Relaxed structures: I41md TaAs(001) on Im-3m Ta(100)

1 cell of TaAs(001) on 1 of Ta(100), with [100] along [001]; the film is strained by −4.2% and −4.2% in the plane and +3.9% along its normal. The learned potential PET-MAD placed the film on the substrate, for up to three pairs of terminations. DFT then relaxed up to 6 Å on each side of the interface, with the rest of the substrate held and the rest of the film rigid, and the same atoms of each slab alone.

The interface (4 As and 11 Ta atoms), relaxed in r2SCAN+rVV10:
15
Lattice="3.294 0 0 0 3.294 0 0 0 34.56" pbc="T T F"
Ta 3.288 3.293 6.517
Ta 1.643 1.644 7.957
Ta 3.292 3.292 9.623
Ta 1.647 1.647 11.302
Ta 0 0.001 12.907
Ta 1.647 1.648 14.574
Ta 0 0.001 16.211
Ta 1.647 1.648 17.922
As 0 0.001 19.014
Ta 0.001 1.649 20.981
As 1.648 0.002 22.041
Ta 0.001 0.002 24.033
As 1.649 1.649 25.09
Ta 1.648 0 27.094
As 3.292 1.647 28.183

The strained slab of I41md TaAs(001) alone (4 As and 4 Ta atoms), relaxed in r2SCAN+rVV10:
8
Lattice="3.294 0 0 0 3.294 0 0 0 23.04" pbc="T T F"
Ta 1.652 1.652 6.329
As 0.005 0.005 7.324
Ta 0.005 1.652 9.307
As 1.652 0.005 10.386
Ta 0.005 0.005 12.371
As 1.653 1.651 13.428
Ta 1.652 0.003 15.431
As 0.002 1.65 16.521
